Relaxed surfaces of BaSrTi2O6 (Fm-3m)

Miller indices refer to the conventional cell with roughly a = 7.9 Å. A slab's termination, or an adsorbate's site, needn't be the most stable one. Unless it was free, the lattice is the bulk crystal's, which may come from another functional.

A (211) slab (7 Ba, 42 O, 7 Sr and 14 Ti atoms), relaxed in r2SCAN with the first 26 atoms held:
70
Lattice="5.6022 0 0 0 13.7226 0 0 0 27.1206" pbc="T T F"
O 0 2.287 11.943
Sr 2.801 2.287 11.943
Ti 2.801 5.718 11.943
O 0 9.148 11.943
Ba 2.801 9.148 11.943
Ti 2.801 12.579 11.943
O 1.401 0 12.752
O 4.202 0 12.752
O 1.401 6.861 12.752
O 4.202 6.861 12.752
Ti 0 1.144 13.56
Ba 0 4.574 13.56
O 2.801 4.574 13.56
Ti 0 8.005 13.56
Sr 0 11.436 13.56
O 2.801 11.436 13.56
O 1.401 2.287 14.369
O 4.202 2.287 14.369
O 1.401 9.148 14.369
O 4.202 9.148 14.369
O 0 0 15.178
Ba 2.801 0 15.178
Ti 2.801 3.431 15.178
O 0 6.861 15.178
Sr 2.801 6.861 15.178
Ti 2.801 10.292 15.178
O 2.828 7.176 7.499
O 2.786 0.15 7.644
Ba 2.799 4.8 8.46
Sr 2.835 11.677 8.727
O 5.496 11.607 8.811
Ti 2.8 1.31 8.923
O 0.01 4.884 8.893
Ti 2.835 8.164 8.898
O 1.376 2.402 9.345
O 4.221 2.411 9.342
O 1.474 9.338 9.333
O 4.33 9.115 9.397
Ti 0.004 3.637 10.148
Ti 0.018 10.435 10.109
Ba 0.002 0.098 10.335
O 2.807 0.121 10.346
O 2.754 6.88 10.251
Sr 5.6 6.926 10.488
O 1.439 4.602 11.13
O 4.17 4.631 11.118
O 1.408 11.523 11.085
O 4.136 11.481 11.093
O 1.439 4.546 15.991
O 4.17 4.517 16.003
O 1.408 11.348 16.036
O 4.136 11.39 16.027
Sr 5.6 2.223 16.632
O 2.807 9.027 16.774
Ba 0.002 9.05 16.786
O 2.754 2.268 16.87
Ti 0.004 5.511 16.973
Ti 0.018 12.436 17.012
O 4.33 0.033 17.723
O 1.376 6.746 17.776
O 4.221 6.737 17.779
O 1.474 13.533 17.787
Ti 2.835 0.985 18.222
O 0.01 4.264 18.228
Ti 2.8 7.839 18.198
O 5.496 11.264 18.309
Sr 2.835 11.194 18.394
Ba 2.799 4.348 18.661
O 2.786 8.999 19.476
O 2.828 1.972 19.622

A (110) slab (4 Ba, 24 O, 4 Sr and 8 Ti atoms), relaxed in r2SCAN with the first 16 atoms held:
40
Lattice="5.6022 0 0 0 7.9228 0 0 0 27.0045" pbc="T T F"
Ba 0 0 12.102
O 2.801 0 12.102
Ti 2.801 1.981 12.102
Sr 0 3.961 12.102
O 2.801 3.961 12.102
Ti 2.801 5.942 12.102
O 1.401 1.981 13.502
O 4.202 1.981 13.502
O 1.401 5.942 13.502
O 4.202 5.942 13.502
O 0 0 14.903
Sr 2.801 0 14.903
Ti 0 1.981 14.903
O 0 3.961 14.903
Ba 2.801 3.961 14.903
Ti 0 5.942 14.903
O 1.561 1.869 8.204
O 4.041 6.054 8.204
Ba 2.801 3.961 9.156
O 0 0 9.335
O 0 3.961 9.252
Sr 2.801 0 9.357
Ti 0.253 1.966 9.351
Ti 5.349 5.957 9.351
O 4.004 1.959 10.565
O 1.598 5.964 10.565
O 1.266 2.038 10.856
O 4.336 5.885 10.856
O 4.067 1.923 16.149
O 1.535 6 16.149
O 1.203 2.003 16.44
O 4.399 5.92 16.44
Sr 0 3.961 17.647
Ti 3.054 1.996 17.654
O 2.801 3.961 17.669
Ti 2.548 5.927 17.654
Ba 0 0 17.848
O 2.801 0 17.753
O 4.362 2.093 18.801
O 1.24 5.83 18.801

A (100) slab (3 Ba, 18 O, 3 Sr and 6 Ti atoms), relaxed in r2SCAN with the first 10 atoms held:
30
Lattice="5.6022 0 0 0 5.6022 0 0 0 25.7034" pbc="T T F"
Ti 2.801 0 11.861
O 1.401 1.401 11.861
O 4.202 1.401 11.861
Ti 0 2.801 11.861
O 1.401 4.202 11.861
O 4.202 4.202 11.861
Sr 0 0 13.842
O 2.801 0 13.842
O 0 2.801 13.842
Ba 2.801 2.801 13.842
O 1.414 1.414 7.921
O 4.188 1.414 7.921
O 1.414 4.188 7.921
O 4.188 4.188 7.921
Ti 2.801 0 8.016
Ti 0 2.801 8.016
Sr 2.801 2.801 9.694
Ba 0 0 9.801
O 2.801 0 9.862
O 0 2.801 9.862
Ti 2.801 0 15.881
O 1.397 1.397 15.858
O 4.205 1.397 15.858
Ti 0 2.801 15.881
O 1.397 4.205 15.858
O 4.205 4.205 15.858
Sr 2.801 2.801 17.513
Ba 0 0 17.794
O 2.801 0 17.782
O 0 2.801 17.782

A (211) slab (11 Ba, 66 O, 11 Sr and 22 Ti atoms), relaxed in r2SCAN with the first 34 atoms held:
110
Lattice="5.6022 0 0 0 13.7226 0 0 0 33.5895" pbc="T T F"
O 1.401 2.287 14.369
O 4.202 2.287 14.369
O 1.401 9.148 14.369
O 4.202 9.148 14.369
O 0 0 15.178
Ba 2.801 0 15.178
Ti 2.801 3.431 15.178
O 0 6.861 15.178
Sr 2.801 6.861 15.178
Ti 2.801 10.292 15.178
O 1.401 4.574 15.986
O 4.202 4.574 15.986
O 1.401 11.436 15.986
O 4.202 11.436 15.986
Sr 0 2.287 16.795
O 2.801 2.287 16.795
Ti 0 5.718 16.795
Ba 0 9.148 16.795
O 2.801 9.148 16.795
Ti 0 12.579 16.795
O 1.401 0 17.603
O 4.202 0 17.603
O 1.401 6.861 17.603
O 4.202 6.861 17.603
Ti 2.801 1.144 18.412
O 0 4.574 18.412
Ba 2.801 4.574 18.412
Ti 2.801 8.005 18.412
O 0 11.436 18.412
Sr 2.801 11.436 18.412
O 1.401 2.287 19.221
O 4.202 2.287 19.221
O 1.401 9.148 19.221
O 4.202 9.148 19.221
O 2.848 7.184 7.501
O 2.769 0.153 7.667
Ba 2.799 4.798 8.443
Sr 2.83 11.685 8.746
O 5.489 11.598 8.791
O 0.013 4.891 8.881
Ti 2.841 8.145 8.918
Ti 2.802 1.302 8.957
O 4.235 2.408 9.329
O 1.481 9.331 9.346
O 1.375 2.4 9.361
O 4.343 9.086 9.444
Ti 0 3.637 10.116
Ti 0.024 10.441 10.091
O 2.736 6.839 10.232
Ba 0.009 0.081 10.325
O 2.819 0.109 10.362
Sr 0.001 6.914 10.492
O 1.425 4.554 11.15
O 4.166 4.579 11.123
O 1.4 11.503 11.085
O 4.149 11.453 11.104
O 5.58 2.234 11.964
Sr 2.805 2.365 12.026
Ti 2.795 5.673 11.968
O 0.029 9.115 11.978
Ba 2.81 9.193 11.961
Ti 2.816 12.56 11.999
O 1.409 6.85 12.724
O 4.187 6.86 12.698
O 1.402 13.713 12.74
O 4.206 13.682 12.744
Ti 0.009 1.182 13.515
Ti 0.008 8.062 13.53
O 2.784 11.427 13.549
Sr 0.009 11.464 13.533
O 2.804 4.576 13.556
Ba 5.599 4.581 13.554
O 2.784 6.87 20.04
O 2.804 13.721 20.033
Ba 5.599 13.715 20.036
Ti 0.009 3.392 20.074
Sr 0.009 6.833 20.057
Ti 0.008 10.235 20.059
O 1.402 4.584 20.849
O 4.206 4.615 20.846
O 1.409 11.447 20.865
O 4.187 11.437 20.891
Sr 2.805 2.209 21.564
O 5.58 2.34 21.625
Ti 2.816 5.737 21.59
Ba 2.81 9.104 21.628
O 0.029 9.182 21.612
Ti 2.795 12.624 21.621
O 1.425 0.02 22.44
O 1.4 6.793 22.504
O 4.149 6.844 22.485
O 4.166 13.718 22.466
Sr 0.001 11.383 23.097
O 2.819 4.465 23.227
Ba 0.009 4.493 23.265
O 2.736 11.458 23.357
Ti 0 0.938 23.473
Ti 0.024 7.856 23.499
O 4.343 9.211 24.145
O 1.375 2.174 24.228
O 1.481 8.966 24.243
O 4.235 2.166 24.26
Ti 2.802 3.272 24.632
Ti 2.841 10.151 24.671
O 0.013 13.406 24.708
Sr 2.83 6.612 24.843
O 5.489 6.699 24.798
Ba 2.799 13.499 25.147
O 2.769 4.421 25.923
O 2.848 11.113 26.089
